Relaxed point defects in LaTaO4 (P21/c)

Each is one defect in a periodic cell, named by the atoms that it adds and removes. Nearby atoms may have rearranged, and its site needn't be the most stable one. Unless it was free, the lattice is the bulk crystal's, which may come from another functional.

One interstitial C atom (CLa8O32Ta8, charge +3, atomic moments summing to 0.8 μB), loosely relaxed in r2SCAN:
49
Lattice="7.6702 -5.5761 0.0112 -7.6702 -5.5761 -0.0112 1.5603 -5.5761 -7.6627" pbc="T T T"
O -1.099 -9.609 -7.369
O 6.447 -9.246 -7.351
La -0.55 -7.348 -7.167
La 0.194 -12.621 -6.955
O 2.621 -11.06 -6.59
C 1.337 -5.318 -6.635
O 2.221 -13.773 -6.443
O -5.039 -10.893 -6.415
O 2.03 -7.998 -6.3
Ta 3.719 -12.526 -6.098
O -2.258 -11.678 -6.041
Ta 3.749 -7.137 -6.046
O 5.498 -11.609 -5.884
O -3.073 -8.783 -5.588
O 0.529 -5.319 -5.623
Ta 6.103 -9.754 -5.462
O 4.417 -8.868 -5.476
Ta -1.495 -9.942 -5.374
O 0.121 -11.115 -5.117
O -0.315 -8.443 -4.971
O 7.27 -8.355 -4.973
La 1.948 -9.796 -4.578
La -5.058 -9.536 -4.274
O 3.238 -12.266 -4.208
O 3.499 -6.453 -4.184
O -1.884 -10.203 -3.473
O -1.594 -4.756 -3.542
La -0.685 -12.473 -3.168
La -0.194 -6.809 -3.171
O 1.381 -2.618 -2.779
O 1.755 -8.164 -2.74
O 1.284 -11.117 -2.485
O 4.449 -8.37 -2.437
O 1.838 -5.452 -2.411
O -3.68 -8.502 -2.278
Ta -4.951 -6.861 -2.271
Ta 3.205 -6.884 -2.297
O -3.821 -5.376 -1.701
Ta -2.204 -4.317 -1.703
Ta -2.303 -9.587 -1.579
O -0.764 -8.465 -1.461
O 4.732 -5.873 -1.461
O -0.912 -2.841 -1.297
O -0.838 -5.601 -1.172
La 1.618 -9.461 -0.751
La 1.095 -3.898 -0.7
O -5.284 -7.299 -0.371
O 2.806 -7.365 -0.339
O 7.064 -5.322 -0.177

One interstitial N atom (La8NO32Ta8, charge -3), loosely relaxed in r2SCAN:
49
Lattice="7.6702 -5.5761 0.0112 -7.6702 -5.5761 -0.0112 1.5603 -5.5761 -7.6627" pbc="T T T"
O 6.761 -9.365 -7.337
O -0.993 -9.159 -7.315
La 0.345 -12.803 -6.9
La 0.304 -6.983 -6.936
O 2.455 -11.292 -6.68
O 2.387 -5.736 -6.647
O 2.187 -8.271 -6.503
O 2.447 -13.966 -6.372
O 5.38 -11.37 -6.224
O -2.842 -10.85 -6.243
Ta 3.868 -12.521 -6.134
Ta 3.941 -7.168 -6.082
O 4.153 -9.22 -5.631
N 5.825 -7.558 -5.509
Ta -1.489 -9.75 -5.448
Ta 6.138 -9.569 -5.417
O 0.002 -11.049 -5.279
O -2.772 -8.314 -5.205
O 0.003 -5.534 -5.099
O -0.093 -8.412 -4.867
O 7.871 -8.615 -4.814
La 1.992 -9.832 -4.652
La 2.074 -4.452 -4.626
O 3.387 -11.948 -4.245
O 3.327 -6.657 -4.242
O -1.86 -10.233 -3.53
O -1.858 -4.471 -3.486
La -0.684 -12.526 -3.296
La -0.693 -6.827 -3.198
O -5.602 -8.451 -2.774
O 1.964 -8.466 -2.713
O 1.393 -11.369 -2.574
O 1.379 -5.781 -2.489
Ta -4.635 -6.886 -2.366
O -2.896 -7.859 -2.257
Ta 3.001 -6.939 -2.272
O 4.753 -7.819 -2.188
O 3.775 -5.096 -1.678
Ta -2.166 -9.698 -1.621
O -3.906 -5.071 -1.649
Ta -2.193 -4.075 -1.548
O -0.542 -8.545 -1.378
O -0.536 -2.978 -1.423
O 6.61 -5.611 -1.196
O -1.182 -5.613 -1.087
La 1.478 -9.805 -0.666
La 1.458 -4.046 -0.695
O -4.987 -7.383 -0.419
O 2.689 -7.446 -0.385

One interstitial N atom (La8NO32Ta8, charge +1), loosely relaxed in r2SCAN:
49
Lattice="7.6702 -5.5761 0.0112 -7.6702 -5.5761 -0.0112 1.5603 -5.5761 -7.6627" pbc="T T T"
O -1.105 -9.269 -7.288
O 6.35 -9.143 -7.297
La 0.202 -12.695 -6.901
La 0.224 -7.156 -6.931
N 5.038 -9.505 -6.75
O 2.67 -11.179 -6.613
O -5.152 -11.107 -6.644
O 2.236 -13.823 -6.395
O 2.297 -8.264 -6.345
O -2.223 -11.549 -6.166
Ta 3.715 -6.901 -6.206
Ta 3.816 -12.634 -6.142
O 5.642 -11.918 -5.892
O 4.829 -8.631 -5.611
Ta -1.501 -9.858 -5.421
O -3.163 -8.876 -5.409
Ta 6.303 -10.071 -5.227
O 0.091 -11.128 -5.138
O 0.235 -5.586 -5.092
O 7.504 -8.573 -4.878
O -0.209 -8.52 -4.889
La 2.003 -9.908 -4.587
La 2.119 -4.235 -4.541
O 3.373 -12.051 -4.256
O 3.42 -6.509 -4.266
O -1.858 -10.274 -3.469
O -1.885 -4.746 -3.441
La -0.534 -12.51 -3.103
La -0.501 -6.94 -3.06
O -5.904 -8.256 -2.801
O 1.769 -8.289 -2.79
O 1.366 -11.213 -2.575
O 1.42 -5.683 -2.547
O 4.671 -7.954 -2.293
O -3.047 -7.934 -2.283
Ta 3.019 -6.898 -2.33
Ta -4.666 -6.843 -2.347
Ta -2.274 -9.729 -1.687
O -3.961 -5.073 -1.655
O 3.717 -5.11 -1.632
Ta -2.264 -4.122 -1.506
O -0.677 -2.921 -1.288
O -0.731 -8.526 -1.241
O -1.115 -5.581 -1.055
O 6.503 -5.567 -1.029
La 1.347 -9.61 -0.766
La 1.382 -4.055 -0.766
O -5.135 -7.299 -0.46
O 2.661 -7.425 -0.41

One interstitial N atom (La8NO32Ta8, charge +3), loosely relaxed in r2SCAN:
49
Lattice="7.6702 -5.5761 0.0112 -7.6702 -5.5761 -0.0112 1.5603 -5.5761 -7.6627" pbc="T T T"
O -1.212 -9.304 -7.329
O 6.56 -9.266 -7.277
La -0.608 -12.383 -7.19
La 0.246 -6.973 -6.905
O 1.636 -13.666 -6.631
O 2.465 -5.738 -6.621
O 2.726 -11.225 -6.529
O 2.092 -8.36 -6.335
Ta 4.012 -12.514 -6.129
O 5.59 -11.578 -6.061
O -2.522 -11.399 -6.121
Ta 3.644 -7.204 -6.099
O -3.414 -8.873 -5.659
O 4.441 -8.928 -5.452
Ta -1.548 -9.747 -5.284
Ta 6.256 -9.676 -5.322
O -0.037 -10.934 -5.201
O 0.137 -5.301 -5.081
O -0.509 -13.671 -4.989
O -0.523 -8.225 -4.891
La 2.133 -10 -4.545
La 2.234 -4.467 -4.524
O 3.54 -12.174 -4.196
O 3.345 -6.64 -4.213
O -2.031 -10.183 -3.462
O -1.788 -4.528 -3.426
La -0.524 -12.305 -3.054
La -0.683 -6.696 -3.115
O -5.725 -8.478 -2.794
O 1.929 -8.59 -2.639
O 1.405 -5.828 -2.579
O 1.611 -11.343 -2.437
Ta -4.601 -7.029 -2.353
Ta 2.926 -7.069 -2.299
O 4.713 -7.864 -2.167
O -2.797 -7.921 -2.085
O -3.541 -5.393 -1.583
O 3.609 -5.161 -1.562
Ta -2.482 -9.799 -1.501
Ta -2.09 -3.971 -1.535
O -0.568 -2.78 -1.275
O 6.488 -5.506 -1.099
O -0.577 -8.287 -0.99
O -0.88 -5.406 -1.004
La 1.295 -4.176 -0.728
La -5.327 -4.416 -0.402
O -4.959 -7.459 -0.345
O 2.615 -7.477 -0.342
N 0.246 -8.641 -0.094

One interstitial N atom (La8NO32Ta8, charge +5), loosely relaxed in r2SCAN:
49
Lattice="7.6702 -5.5761 0.0112 -7.6702 -5.5761 -0.0112 1.5603 -5.5761 -7.6627" pbc="T T T"
N 0.876 -14.539 -7.533
O -0.361 -14.914 -7.326
O -1.151 -9.23 -7.3
La -0.657 -12.206 -7.139
La 0.246 -6.925 -6.894
O 2.454 -5.703 -6.685
O 1.624 -14.192 -6.617
O 2.658 -11.324 -6.431
O 5.604 -11.299 -6.299
O 2.091 -8.316 -6.3
O -2.561 -11.293 -6.182
Ta 4.114 -12.422 -6.122
Ta 3.652 -7.148 -6.135
O -3.47 -8.793 -5.734
O 4.51 -8.899 -5.546
Ta -1.58 -9.648 -5.387
O -0.034 -10.772 -5.149
Ta 6.234 -9.735 -5.118
O 7.119 -8.094 -5.025
O 0.151 -5.305 -5.019
O -0.828 -8.009 -4.928
La 2.265 -9.929 -4.519
La 2.279 -4.436 -4.48
O 3.35 -6.627 -4.219
O -3.883 -6.551 -4.138
O -2.217 -10.225 -3.612
O -1.804 -4.61 -3.36
La -0.277 -12.362 -3.097
La -0.526 -6.782 -2.992
O -5.714 -8.34 -2.8
O 1.656 -8.364 -2.736
O 1.431 -5.678 -2.557
O 1.753 -11.249 -2.447
Ta -4.477 -6.977 -2.316
Ta 2.871 -7.018 -2.315
O 4.482 -8.107 -2.199
O -2.68 -7.95 -1.894
Ta -2.471 -9.913 -1.807
O 3.581 -5.105 -1.511
Ta -2.086 -3.96 -1.488
O -3.531 -5.412 -1.39
O 6.356 -5.707 -1.272
O -0.587 -2.788 -1.3
O -0.314 -8.933 -1.075
O -0.865 -5.436 -0.949
La 1.32 -4.148 -0.662
La 2.248 -9.839 -0.429
O 2.564 -7.396 -0.354
O -4.909 -7.52 -0.325

One interstitial N atom (La8NO32Ta8, charge -2, atomic moments summing to 0.8 μB), loosely relaxed in r2SCAN:
49
Lattice="7.6702 -5.5761 0.0112 -7.6702 -5.5761 -0.0112 1.5603 -5.5761 -7.6627" pbc="T T T"
O 6.731 -9.308 -7.331
O -1.007 -9.171 -7.311
La 0.426 -12.804 -6.958
La 0.28 -7.002 -6.934
O 2.481 -11.28 -6.67
O 2.396 -5.721 -6.652
O 2.18 -8.261 -6.479
O 2.445 -13.953 -6.406
O -2.786 -10.933 -6.289
Ta 3.893 -12.536 -6.157
O 5.428 -11.398 -6.181
Ta 3.855 -7.118 -6.141
O 4.219 -9.16 -5.653
Ta -1.493 -9.782 -5.435
Ta 6.199 -9.628 -5.395
O -0.039 -11.132 -5.283
N 5.65 -7.644 -5.28
O -2.833 -8.388 -5.232
O 0.042 -5.523 -5.093
O 7.85 -8.568 -4.894
O -0.109 -8.454 -4.877
La 1.987 -9.858 -4.654
La 2.091 -4.407 -4.623
O 3.399 -11.953 -4.254
O 3.282 -6.594 -4.251
O -1.855 -10.246 -3.52
O -1.825 -4.503 -3.476
La -0.635 -12.534 -3.206
La -0.653 -6.836 -3.18
O -5.661 -8.405 -2.788
O 1.955 -8.442 -2.738
O 1.407 -11.328 -2.58
O 1.38 -5.755 -2.481
Ta -4.619 -6.875 -2.39
O -2.905 -7.861 -2.266
Ta 3.012 -6.921 -2.315
O 4.75 -7.832 -2.201
O -3.902 -5.075 -1.658
O 3.77 -5.079 -1.679
Ta -2.183 -9.695 -1.613
Ta -2.201 -4.076 -1.539
O -0.542 -8.539 -1.378
O -0.545 -2.967 -1.382
O 6.59 -5.604 -1.164
O -1.162 -5.606 -1.084
La 1.494 -9.774 -0.694
La 1.462 -4.052 -0.711
O -4.983 -7.39 -0.424
O 2.7 -7.42 -0.396

One interstitial N atom (La8NO32Ta8, charge +2, atomic moments summing to 0.8 μB), loosely relaxed in r2SCAN:
49
Lattice="7.6702 -5.5761 0.0112 -7.6702 -5.5761 -0.0112 1.5603 -5.5761 -7.6627" pbc="T T T"
O -1.192 -9.316 -7.331
O 6.49 -9.286 -7.239
La -0.389 -12.456 -7.066
La 0.219 -7.012 -6.903
O 1.801 -13.691 -6.668
O 2.497 -5.71 -6.617
O 2.716 -11.128 -6.529
O 2.115 -8.325 -6.312
Ta 3.898 -12.529 -6.161
O -2.433 -11.446 -6.144
Ta 3.668 -7.155 -6.093
O 5.502 -11.606 -6.001
O -3.367 -8.89 -5.648
O 4.466 -8.865 -5.367
Ta -1.551 -9.773 -5.272
Ta 6.223 -9.742 -5.3
O -0.002 -10.97 -5.16
O 0.116 -5.385 -5.11
O -0.477 -8.278 -4.895
O 7.264 -8.226 -4.914
La 2.118 -4.348 -4.598
La 2.129 -9.958 -4.522
O 3.39 -12.213 -4.234
O 3.379 -6.521 -4.219
O -1.975 -10.185 -3.443
O -1.764 -4.614 -3.409
La -0.587 -6.791 -3.055
La -0.49 -12.323 -3.035
O -5.823 -8.414 -2.791
O 1.847 -8.43 -2.702
O 1.417 -5.725 -2.599
O 1.586 -11.281 -2.415
Ta -4.626 -7.012 -2.344
Ta 2.955 -6.976 -2.33
O -2.863 -7.924 -2.158
O 4.667 -7.933 -2.205
O -3.585 -5.363 -1.642
O 3.636 -5.116 -1.564
Ta -2.426 -9.755 -1.471
Ta -2.093 -4.018 -1.538
O -0.593 -2.794 -1.271
O 6.45 -5.561 -1.087
O -0.716 -8.355 -1.037
O -0.877 -5.432 -0.989
La 1.313 -4.135 -0.734
O -5.007 -7.459 -0.359
O 2.651 -7.416 -0.364
La -5.317 -4.355 -0.402
N 0.255 -8.783 -0.194

One interstitial N atom (La8NO32Ta8, charge +4, atomic moments summing to 0.9 μB), loosely relaxed in r2SCAN:
49
Lattice="7.6702 -5.5761 0.0112 -7.6702 -5.5761 -0.0112 1.5603 -5.5761 -7.6627" pbc="T T T"
N 1.861 -14.097 -7.646
O -1.221 -9.297 -7.337
O 6.6 -9.264 -7.29
La -0.664 -12.375 -7.218
La 0.245 -6.961 -6.918
O 2.462 -5.732 -6.636
O 1.609 -13.633 -6.516
O 2.727 -11.247 -6.517
O 2.076 -8.361 -6.352
Ta 4.034 -12.511 -6.107
O 5.609 -11.577 -6.093
O -2.543 -11.396 -6.128
Ta 3.63 -7.225 -6.114
O -3.43 -8.877 -5.683
O 4.431 -8.947 -5.496
Ta -1.556 -9.739 -5.294
Ta 6.257 -9.658 -5.337
O -0.054 -10.927 -5.199
O 0.136 -5.28 -5.082
O -0.548 -13.642 -5.003
O -0.536 -8.216 -4.898
La 2.12 -10.002 -4.564
La 2.255 -4.488 -4.517
O 3.604 -12.18 -4.18
O 3.327 -6.68 -4.219
O -2.078 -10.174 -3.476
O -1.806 -4.505 -3.434
La -0.539 -12.295 -3.07
La -0.727 -6.673 -3.146
O -5.671 -8.513 -2.785
O 1.938 -8.634 -2.625
O 1.387 -5.854 -2.579
O 1.629 -11.373 -2.457
Ta -4.584 -7.041 -2.357
Ta 2.903 -7.085 -2.316
O 4.702 -7.851 -2.137
O -2.74 -7.913 -2.028
O -3.535 -5.407 -1.558
Ta -2.511 -9.823 -1.515
O 3.589 -5.198 -1.54
Ta -2.082 -3.953 -1.538
O -0.561 -2.785 -1.291
O 6.5 -5.48 -1.119
O -0.424 -8.256 -0.956
O -0.889 -5.417 -1.01
La 1.292 -4.191 -0.726
La -5.335 -4.433 -0.419
O -4.944 -7.466 -0.346
O 2.563 -7.495 -0.344

One interstitial B atom (BLa8O32Ta8, charge +3), loosely relaxed in r2SCAN:
49
Lattice="7.6702 -5.5761 0.0112 -7.6702 -5.5761 -0.0112 1.5603 -5.5761 -7.6627" pbc="T T T"
O -1.146 -9.625 -7.343
O 6.53 -9.153 -7.281
La -0.784 -7.302 -7.303
La 0.193 -12.583 -6.912
B 1.209 -5.435 -6.831
O 2.557 -11.161 -6.592
O -5.084 -11.049 -6.6
O 2.194 -13.825 -6.434
O 2.2 -8.186 -6.298
Ta 3.693 -12.593 -6.101
Ta 3.774 -7.105 -6.113
O -2.205 -11.688 -6
O 5.403 -11.549 -5.889
O 0.37 -5.396 -5.73
Ta 6.183 -9.76 -5.43
O -3.142 -8.842 -5.447
O 4.565 -8.766 -5.362
Ta -1.511 -9.931 -5.317
O 0.122 -11.09 -5.062
O -0.373 -8.403 -5.047
O 7.467 -8.455 -4.865
La 2.007 -9.844 -4.578
La -5.411 -9.648 -4.462
O 3.245 -12.222 -4.206
O 3.467 -6.376 -4.223
O -1.618 -4.739 -3.517
O -1.748 -10.263 -3.34
La -0.326 -6.906 -3.172
La -0.555 -12.502 -3.083
O 1.802 -8.204 -2.791
O -6.07 -8.256 -2.707
O 1.342 -11.206 -2.473
O 1.606 -5.541 -2.518
Ta 3.122 -6.821 -2.391
Ta -4.8 -6.853 -2.286
O -3.209 -8.114 -2.228
O 4.622 -8.079 -2.236
O -3.918 -5.159 -1.786
Ta -2.187 -4.28 -1.662
Ta -2.216 -9.55 -1.529
O -0.614 -8.474 -1.369
O 4.189 -5.473 -1.407
O -0.942 -5.632 -1.154
O -0.804 -2.911 -1.244
La 1.581 -9.501 -0.779
La 1.171 -3.979 -0.688
O 6.85 -5.442 -0.454
O -5.112 -7.373 -0.366
O 2.794 -7.425 -0.292

One interstitial B atom (BLa8O32Ta8, charge +1), loosely relaxed in r2SCAN:
49
Lattice="7.6702 -5.5761 0.0112 -7.6702 -5.5761 -0.0112 1.5603 -5.5761 -7.6627" pbc="T T T"
O -1.063 -9.271 -7.271
O 6.313 -9.02 -7.21
La 0.246 -7.007 -6.943
La 0.346 -12.533 -6.847
O -5.033 -11.215 -6.624
O 2.575 -11.215 -6.59
O 2.203 -13.827 -6.357
O 2.222 -8.216 -6.332
Ta 3.831 -12.621 -6.126
O 5.447 -11.51 -6.068
O -2.196 -11.611 -6.045
Ta 3.78 -7.007 -5.908
O -3.143 -8.828 -5.52
Ta -1.47 -9.813 -5.381
Ta 6.165 -9.819 -5.185
O 4.503 -8.788 -5.243
O 0.128 -5.422 -5.152
O 0.154 -11.001 -5.069
O -0.281 -8.388 -4.912
O 7.413 -8.401 -4.834
La 2.097 -4.252 -4.567
La 2.14 -9.85 -4.517
O 3.379 -12.029 -4.264
O 3.413 -6.418 -4.141
O -1.876 -10.307 -3.496
O -1.842 -4.699 -3.39
La -0.452 -6.843 -3.107
La -0.443 -12.34 -3.029
O -2.701 -7.898 -2.974
O -5.71 -8.35 -2.699
O 1.764 -8.274 -2.743
O 1.589 -11.29 -2.464
O 1.486 -5.625 -2.522
Ta -4.383 -7 -2.405
O 4.605 -8.021 -2.233
Ta 3.023 -6.873 -2.201
Ta -2.286 -9.526 -1.754
O -3.693 -5.395 -1.484
O 3.848 -5.179 -1.541
Ta -2.235 -4.089 -1.47
O -0.672 -2.814 -1.293
O -0.776 -8.359 -1.227
O -1.037 -10.94 -1.047
O -0.908 -5.435 -1.025
La 1.222 -9.654 -0.747
La 1.191 -4.113 -0.725
B -3.735 -8.349 -0.413
O 2.623 -7.44 -0.367
O -4.868 -7.659 -0.194

One interstitial B atom (BLa8O32Ta8, charge +2, atomic moments summing to 0.8 μB), loosely relaxed in r2SCAN:
49
Lattice="7.6702 -5.5761 0.0112 -7.6702 -5.5761 -0.0112 1.5603 -5.5761 -7.6627" pbc="T T T"
O -1.097 -9.22 -7.264
O 6.456 -9.074 -7.168
La 0.259 -7.029 -6.917
La 0.389 -12.57 -6.848
O -5.001 -11.21 -6.636
O 2.586 -11.217 -6.634
O 2.27 -13.839 -6.352
O 2.281 -8.213 -6.416
Ta 3.865 -12.604 -6.188
O -2.186 -11.578 -6.084
O 5.477 -11.503 -6.089
Ta 3.825 -7.001 -5.945
Ta -1.452 -9.802 -5.401
O -3.076 -8.72 -5.39
O 4.561 -8.771 -5.295
O 0.138 -11.017 -5.107
Ta 6.183 -9.862 -5.139
O 0.139 -5.464 -5.101
O -0.217 -8.413 -4.892
O 7.45 -8.447 -4.817
La 2.068 -9.778 -4.593
La 2.097 -4.25 -4.56
O 3.422 -11.934 -4.287
O 3.423 -6.435 -4.182
O -1.873 -10.259 -3.493
O -1.879 -4.743 -3.367
La -0.503 -12.406 -3.071
La -0.486 -6.883 -3.053
O 1.768 -8.265 -2.759
O -5.81 -8.24 -2.738
O 1.459 -11.204 -2.559
Ta -4.577 -6.79 -2.511
O 1.468 -5.642 -2.532
O -2.922 -7.823 -2.425
O 4.629 -7.995 -2.29
Ta 3.026 -6.89 -2.245
Ta -2.209 -9.684 -1.704
O -3.907 -5.192 -1.502
O 3.839 -5.205 -1.525
Ta -2.29 -4.081 -1.466
O -0.711 -2.838 -1.295
O -0.707 -8.452 -1.238
O -1.005 -5.464 -1.017
O 6.653 -5.476 -1.017
La 1.162 -4.095 -0.774
La 1.302 -9.655 -0.748
O 2.667 -7.473 -0.383
B -3.673 -8.535 -0.325
O -4.71 -7.715 -0.3

One interstitial S atom (La8O32STa8, charge -2), loosely relaxed in r2SCAN:
49
Lattice="7.6702 -5.5761 0.0112 -7.6702 -5.5761 -0.0112 1.5603 -5.5761 -7.6627" pbc="T T T"
O -1.07 -9.232 -7.283
S 5.408 -8.675 -7.298
O 7.408 -10.08 -7.08
La 0.31 -12.627 -6.893
La 0.288 -6.879 -6.924
O 2.622 -11.189 -6.683
O 2.274 -8.261 -6.452
O 2.514 -5.623 -6.49
O 2.227 -13.84 -6.359
Ta 3.812 -12.635 -6.191
Ta 3.855 -7.076 -6.141
O 5.48 -11.63 -5.983
O -2.263 -11.493 -5.979
O -3.113 -8.769 -5.439
Ta 6.2 -9.855 -5.334
Ta -1.426 -9.744 -5.346
O 0.137 -11.002 -5.203
O 4.453 -8.759 -4.964
O 7.433 -8.426 -4.91
O -0.198 -8.335 -4.926
O 0.129 -5.544 -4.889
La 2.179 -9.811 -4.605
La 2.072 -4.315 -4.579
O 3.396 -12.005 -4.299
O 3.357 -6.489 -4.221
O -1.774 -10.073 -3.43
O -1.777 -4.655 -3.379
La -0.581 -12.378 -3.189
La -0.582 -6.854 -3.056
O 1.414 -11.164 -2.768
O -5.805 -8.285 -2.807
O 1.792 -8.32 -2.756
O 1.448 -5.666 -2.464
Ta -4.647 -6.802 -2.396
O -3.001 -7.84 -2.271
Ta 3.016 -6.904 -2.329
O 4.712 -7.859 -2.21
O -3.923 -4.978 -1.752
O 3.907 -5.214 -1.651
Ta -2.237 -4.027 -1.528
Ta -2.188 -9.68 -1.418
O -0.846 -11.12 -1.286
O -0.638 -2.816 -1.347
O -0.656 -8.422 -1.224
O -1.05 -5.477 -1.001
La 1.324 -9.825 -0.771
La 1.254 -4.015 -0.797
O -5.399 -6.808 -0.576
O 2.654 -7.463 -0.397

One interstitial S atom (La8O32STa8), loosely relaxed in r2SCAN:
49
Lattice="7.6702 -5.5761 0.0112 -7.6702 -5.5761 -0.0112 1.5603 -5.5761 -7.6627" pbc="T T T"
O -1.093 -9.284 -7.266
O 6.805 -9.146 -7.126
La 0.215 -12.592 -6.897
La 0.255 -7.051 -6.926
O 2.545 -11.3 -6.628
O 2.574 -5.684 -6.552
O 5.411 -11.544 -6.355
O 2.169 -8.33 -6.414
O 2.106 -13.914 -6.197
Ta 3.642 -12.783 -6.106
Ta 3.796 -7.114 -6.109
O -2.249 -11.608 -5.899
O 4.517 -8.906 -5.495
Ta -1.412 -9.779 -5.344
Ta 6.285 -9.743 -5.278
O -3.151 -8.867 -5.347
O 0.173 -10.97 -5.146
O 0.079 -5.457 -5.08
O -0.287 -8.278 -4.96
O 7.311 -8.288 -4.76
La 2.212 -9.867 -4.557
La 2.254 -4.464 -4.435
O 3.219 -6.77 -4.25
O 3.487 -12.088 -4.225
O -1.561 -10.009 -3.383
O -1.896 -4.677 -3.434
La -0.619 -12.3 -3.083
La -0.603 -6.891 -3.061
O -5.835 -8.347 -2.792
O 1.737 -8.394 -2.737
O 1.434 -11.282 -2.59
O 1.374 -5.75 -2.456
O 3.843 -4.989 -2.401
O 4.611 -7.944 -2.267
Ta -4.67 -6.92 -2.304
Ta 2.936 -6.984 -2.226
O -2.961 -7.855 -2.141
O -3.948 -5.123 -1.601
Ta -2.225 -9.624 -1.486
Ta -2.315 -4.084 -1.533
O -0.756 -2.79 -1.323
O -0.643 -8.405 -1.224
O -0.976 -11.03 -1.039
O -1.056 -5.457 -1.045
La 1.117 -4.031 -0.754
La 1.245 -9.762 -0.735
O -5.077 -7.419 -0.404
S 3.704 -5.433 -0.434
O 2.485 -7.76 -0.312

One interstitial S atom (La8O32STa8, charge +2), loosely relaxed in r2SCAN:
49
Lattice="7.6702 -5.5761 0.0112 -7.6702 -5.5761 -0.0112 1.5603 -5.5761 -7.6627" pbc="T T T"
O 6.136 -9.097 -7.379
S -1.987 -13.149 -7.349
O -1.057 -9.237 -7.275
La 0.755 -12.607 -6.884
La 0.287 -7.055 -6.902
O 2.679 -11.24 -6.644
O 2.416 -5.772 -6.6
O 2.278 -8.322 -6.454
O 2.518 -13.961 -6.293
Ta 4.015 -12.607 -6.161
O 5.566 -11.448 -6.237
O -2.731 -11.065 -6.062
Ta 3.737 -7.079 -5.933
Ta -1.423 -9.784 -5.413
O 0.031 -11.106 -5.197
Ta 6.147 -9.877 -5.169
O 4.448 -8.867 -5.206
O -2.787 -8.416 -5.156
O 7.363 -8.413 -5.029
O 0.103 -5.471 -5.049
O -0.071 -8.447 -4.88
La 2.042 -9.794 -4.59
La 2.125 -4.393 -4.548
O 3.503 -11.865 -4.31
O 3.347 -6.565 -4.16
O -1.796 -10.268 -3.465
O -1.824 -4.735 -3.378
La -0.522 -12.486 -3.105
La -0.507 -6.952 -3.069
O -5.836 -8.261 -2.876
O 1.791 -8.362 -2.682
O 1.429 -11.259 -2.581
Ta -4.588 -6.815 -2.582
O 1.438 -5.745 -2.505
O -3.02 -7.96 -2.341
O 4.696 -7.976 -2.266
Ta 3.032 -6.97 -2.21
Ta -2.238 -9.733 -1.71
O -3.88 -5.184 -1.607
O 3.773 -5.168 -1.639
Ta -2.234 -4.108 -1.469
O -0.641 -2.883 -1.318
O -0.699 -8.527 -1.192
O -0.964 -5.492 -1.028
O 6.575 -5.529 -1.033
La 1.293 -4.109 -0.804
La 1.37 -9.781 -0.694
O -4.937 -7.46 -0.485
O 2.754 -7.542 -0.356

One interstitial S atom (La8O32STa8, charge +4), loosely relaxed in r2SCAN:
49
Lattice="7.6702 -5.5761 0.0112 -7.6702 -5.5761 -0.0112 1.5603 -5.5761 -7.6627" pbc="T T T"
O 6.407 -9.001 -7.425
O -1.148 -9.186 -7.289
La -0.091 -6.96 -7.041
La 0.527 -12.508 -6.93
O 2.606 -11.225 -6.647
Ta 5.168 -7.715 -6.585
O 2.512 -5.627 -6.488
O 2.256 -13.861 -6.281
O -2.044 -11.499 -6.319
Ta 3.819 -12.628 -6.079
O 5.519 -11.612 -6.057
O 1.99 -7.919 -6.106
S 3.02 -6.866 -5.848
O 4.347 -9.16 -5.631
Ta -1.412 -9.782 -5.354
O -3.111 -8.787 -5.409
O 0.163 -10.976 -5.097
Ta 6.202 -10.003 -5.141
O 6.701 -8.112 -5.114
O 0.221 -5.238 -5.138
O -0.308 -8.323 -4.928
La 2.116 -9.857 -4.497
La -5.257 -9.737 -4.388
O 3.144 -6.57 -4.374
O 3.405 -12.009 -4.265
O -1.899 -10.258 -3.491
O -1.854 -4.718 -3.384
La -0.555 -12.386 -3.063
La -0.435 -6.875 -3.055
O -6.007 -8.197 -2.874
O 1.76 -8.284 -2.727
O 1.433 -11.185 -2.555
O 1.497 -5.642 -2.502
O -3.059 -7.957 -2.425
Ta -4.656 -6.831 -2.394
O 4.641 -7.939 -2.339
Ta 3.001 -6.937 -2.123
Ta -2.251 -9.607 -1.641
O -3.905 -5.162 -1.608
O 3.832 -5.187 -1.617
Ta -2.297 -4.06 -1.447
O -0.672 -8.401 -1.288
O -0.733 -2.789 -1.219
O -0.993 -5.415 -1.054
O -1.021 -10.984 -1.037
La 1.281 -9.669 -0.754
La 1.202 -4.055 -0.801
O -5.05 -7.551 -0.553
O 2.67 -7.487 -0.35

One interstitial S atom (La8O32STa8, charge -1, atomic moments summing to 0.8 μB), loosely relaxed in r2SCAN:
49
Lattice="7.6702 -5.5761 0.0112 -7.6702 -5.5761 -0.0112 1.5603 -5.5761 -7.6627" pbc="T T T"
S 5.511 -8.648 -7.371
O -1.077 -9.212 -7.278
O 7.236 -9.953 -7.116
La 0.334 -12.62 -6.889
La 0.281 -6.89 -6.917
O 2.604 -11.204 -6.681
O 2.528 -5.639 -6.525
O 2.239 -13.859 -6.365
O 2.267 -8.264 -6.429
Ta 3.814 -12.627 -6.183
Ta 3.839 -7.074 -6.09
O 5.459 -11.595 -5.985
O -2.268 -11.493 -5.995
Ta -1.429 -9.749 -5.382
O -3.105 -8.758 -5.419
Ta 6.166 -9.839 -5.273
O 0.132 -11.004 -5.184
O 4.441 -8.761 -4.971
O 7.403 -8.413 -4.9
O -0.203 -8.342 -4.923
O 0.124 -5.518 -4.932
La 2.142 -9.816 -4.594
La 2.093 -4.314 -4.568
O 3.379 -11.996 -4.298
O 3.357 -6.47 -4.22
O -1.774 -10.117 -3.442
O -1.792 -4.672 -3.371
La -0.56 -12.382 -3.158
La -0.556 -6.846 -3.062
O -5.812 -8.284 -2.821
O 1.795 -8.314 -2.756
O 1.431 -11.183 -2.698
O 1.453 -5.661 -2.472
O -2.971 -7.853 -2.364
Ta -4.631 -6.818 -2.417
Ta 3.022 -6.9 -2.308
O 4.703 -7.879 -2.226
O 3.903 -5.207 -1.661
O -3.91 -5.03 -1.694
Ta -2.182 -9.664 -1.541
Ta -2.242 -4.036 -1.512
O -0.649 -2.81 -1.323
O -0.856 -11.092 -1.233
O -0.652 -8.417 -1.239
O -1.037 -5.463 -0.999
La 1.325 -9.765 -0.766
La 1.258 -4.008 -0.794
O -5.294 -7.021 -0.532
O 2.66 -7.462 -0.394
